Relaxed point defects in K2VPO6 (Cc)

Each is one defect in a periodic cell, named by the atoms that it adds and removes. Nearby atoms may have rearranged, and its site needn't be the most stable one. Unless it was free, the lattice is the bulk crystal's, which may come from another functional.

One interstitial O atom (K4O13P2V2), relaxed in PBEsol with the lattice free:
21
Lattice="6.9475 -0.154 0.005 -2.2304 -0.038 7.1259 -3.3235 -6.9775 0.0865" pbc="T T T"
V 0.723 -2.74 0.543
O 2.66 -3.018 0.771
O -0.569 -3.255 1.371
O 3.793 -0.921 1.717
P 2.849 -2.057 2.015
O 1.346 -1.687 2.207
O 2.789 -5.581 2.84
K 0.085 -5.512 2.81
O 3.415 -2.858 3.22
K -1.049 -1.529 3.44
V 3.137 -4.553 4.059
O -1.798 -4.22 4.303
O 1.725 -4.144 4.8
O -0.832 -6.406 5.277
P -1.736 -5.22 5.506
O -3.273 -5.566 5.566
O -2.024 -2.118 6.022
K 2.269 -1.776 6.255
O -1.276 -4.501 6.804
O -1.896 -1.11 7.035
K 1.276 -5.533 7.106
